Relaxed structures: Fr3TeSe

In Fr3TeSe, one Se atom in 6 was replaced by Cl, Sb or I. All runs used one cell of 30 atoms, in which the atoms and the lattice relaxed.

Fr3TeSe (P3), relaxed in PBEsol (our DFT code):
{"group": "P3", "cell": {"a": 9.712, "c": 5.886}, "sites": [["Fr", "3d", 0.0374, 0.4181, 0.9999], ["Fr", "3d", 0.282, 0.2491, 0.5001], ["Se", "1c", "2/3", "1/3", 0.295], ["Se", "1c", "2/3", "1/3", 0.7049], ["Te", "1a", 0, 0, 0.0002], ["Te", "1b", "1/3", "2/3", 0.4998]]}

Cl substituting for Se in Fr3TeSe (P3), 1 in 6, spin-polarized, relaxed in PBEsol (our DFT code):
{"group": "R3", "cell": {"a": 16.545, "c": 18.162}, "sites": [["Cl", "3a", 0, 0, 0.2508], ["Fr", "9b", 0.0596, 0.8516, 0.3401], ["Fr", "9b", 0.0686, 0.845, 0.6679], ["Fr", "9b", 0.0695, 0.8398, 0.9921], ["Fr", "9b", 0.173, 0.4369, 0.1742], ["Fr", "9b", 0.1782, 0.4427, 0.4988], ["Fr", "9b", 0.1849, 0.4592, 0.8267], ["Se", "3a", 0, 0, 0.0495], ["Se", "3a", 0, 0, 0.4505], ["Se", "3a", 0, 0, 0.5874], ["Se", "3a", 0, 0, 0.7506], ["Se", "3a", 0, 0, 0.9119], ["Te", "9b", 0.001, 0.6737, 0.1655], ["Te", "9b", 0.0067, 0.3392, 0.001]]}

Cl substituting for Se in Fr3TeSe (P3), 1 in 6, spin-polarized, relaxed in r2SCAN (our DFT code) (doubtful):
{"group": "R3", "cell": {"a": 16.825, "c": 18.794}, "sites": [["Cl", "3a", 0, 0, 0.5782], ["Fr", "9b", 0.0568, 0.8524, 0.6732], ["Fr", "9b", 0.0692, 0.8421, 0.9986], ["Fr", "9b", 0.0694, 0.839, 0.3277], ["Fr", "9b", 0.1721, 0.4366, 0.5083], ["Fr", "9b", 0.1814, 0.4494, 0.8311], ["Fr", "9b", 0.1821, 0.4565, 0.1604], ["Se", "3a", 0, 0, 0.0702], ["Se", "3a", 0, 0, 0.2591], ["Se", "3a", 0, 0, 0.3876], ["Se", "3a", 0, 0, 0.7852], ["Se", "3a", 0, 0, 0.9219], ["Te", "9b", 0.0057, 0.6674, 0.1653], ["Te", "9b", 0.0074, 0.3403, 0.3348]]}

Sb substituting for Se in Fr3TeSe (P3), 1 in 6, spin-polarized, relaxed in PBEsol (our DFT code):
{"group": "R3", "cell": {"a": 16.939, "c": 17.621}, "sites": [["Fr", "9b", 0.0671, 0.8494, 0.0013], ["Fr", "9b", 0.0672, 0.8496, 0.6662], ["Fr", "9b", 0.071, 0.8423, 0.3367], ["Fr", "9b", 0.1732, 0.4319, 0.832], ["Fr", "9b", 0.178, 0.439, 0.1642], ["Fr", "9b", 0.1786, 0.4398, 0.5002], ["Sb", "3a", 0, 0, 0.2429], ["Se", "3a", 0, 0, 0.0958], ["Se", "3a", 0, 0, 0.4278], ["Se", "3a", 0, 0, 0.5653], ["Se", "3a", 0, 0, 0.7641], ["Se", "3a", 0, 0, 0.9013], ["Te", "9b", 0.0001, 0.6679, 0.8349], ["Te", "9b", 0.0011, 0.3356, 0.332]]}

Sb substituting for Se in Fr3TeSe (P3), 1 in 6, spin-polarized, relaxed in r2SCAN (our DFT code):
{"group": "R3", "cell": {"a": 17.213, "c": 18.276}, "sites": [["Fr", "9b", 0.0652, 0.8496, 0.666], ["Fr", "9b", 0.0657, 0.8498, 0.0018], ["Fr", "9b", 0.0703, 0.8425, 0.3374], ["Fr", "9b", 0.1716, 0.4301, 0.8317], ["Fr", "9b", 0.1773, 0.4388, 0.1635], ["Fr", "9b", 0.1778, 0.4395, 0.5], ["Sb", "3a", 0, 0, 0.239], ["Se", "3a", 0, 0, 0.098], ["Se", "3a", 0, 0, 0.4318], ["Se", "3a", 0, 0, 0.564], ["Se", "3a", 0, 0, 0.7664], ["Se", "3a", 0, 0, 0.8985], ["Te", "9b", 0.0011, 0.6668, 0.502], ["Te", "9b", 0.0012, 0.3362, 0.3316]]}

Sb substituting for Se in Fr3TeSe (P3), 1 in 6, spin-polarized, relaxed in SCAN0 (VASP):
{"group": "R3", "cell": {"a": 16.995, "c": 18.084}, "sites": [["Fr", "9b", 0.0655, 0.8495, 0.6659], ["Fr", "9b", 0.0659, 0.8497, 0.0008], ["Fr", "9b", 0.07, 0.8423, 0.3373], ["Fr", "9b", 0.1712, 0.4302, 0.8316], ["Fr", "9b", 0.1774, 0.4387, 0.1645], ["Fr", "9b", 0.1779, 0.4394, 0.5004], ["Sb", "3a", 0, 0, 0.238], ["Se", "3a", 0, 0, 0.0969], ["Se", "3a", 0, 0, 0.4328], ["Se", "3a", 0, 0, 0.5648], ["Se", "3a", 0, 0, 0.7662], ["Se", "3a", 0, 0, 0.898], ["Te", "9b", 0.0004, 0.6679, 0.834], ["Te", "9b", 0.001, 0.332, 0.6665]]}

Sb substituting for Se in Fr3TeSe (P3), 1 in 6, spin-polarized, relaxed in HSE06 (VASP):
{"group": "R3", "cell": {"a": 17.185, "c": 18.25}, "sites": [["Fr", "9b", 0.0661, 0.8505, 0.6654], ["Fr", "9b", 0.0662, 0.8505, 0.0014], ["Fr", "9b", 0.0707, 0.8429, 0.3369], ["Fr", "9b", 0.1722, 0.4302, 0.8323], ["Fr", "9b", 0.1782, 0.4391, 0.164], ["Fr", "9b", 0.1787, 0.4397, 0.5006], ["Sb", "3a", 0, 0, 0.2392], ["Se", "3a", 0, 0, 0.0985], ["Se", "3a", 0, 0, 0.4316], ["Se", "3a", 0, 0, 0.5631], ["Se", "3a", 0, 0, 0.7668], ["Se", "3a", 0, 0, 0.8982], ["Te", "9b", 0.0011, 0.336, 0.3327], ["Te", "9b", 0.0011, 0.6668, 0.5009]]}

I substituting for Se in Fr3TeSe (P3), 1 in 6, relaxed in PBEsol (our DFT code):
{"group": "R3", "cell": {"a": 17.018, "c": 17.219}, "sites": [["Fr", "9b", 0.0704, 0.8424, 0.341], ["Fr", "9b", 0.072, 0.8506, 0.6659], ["Fr", "9b", 0.0729, 0.8481, 0.9985], ["Fr", "9b", 0.1757, 0.4386, 0.8257], ["Fr", "9b", 0.1814, 0.4419, 0.1682], ["Fr", "9b", 0.184, 0.4453, 0.5007], ["I", "3a", 0, 0, 0.2499], ["Se", "3a", 0, 0, 0.0692], ["Se", "3a", 0, 0, 0.4309], ["Se", "3a", 0, 0, 0.5844], ["Se", "3a", 0, 0, 0.75], ["Se", "3a", 0, 0, 0.9156], ["Te", "9b", 0.0019, 0.3311, 0.3317], ["Te", "9b", 0.0041, 0.6685, 0.835]]}
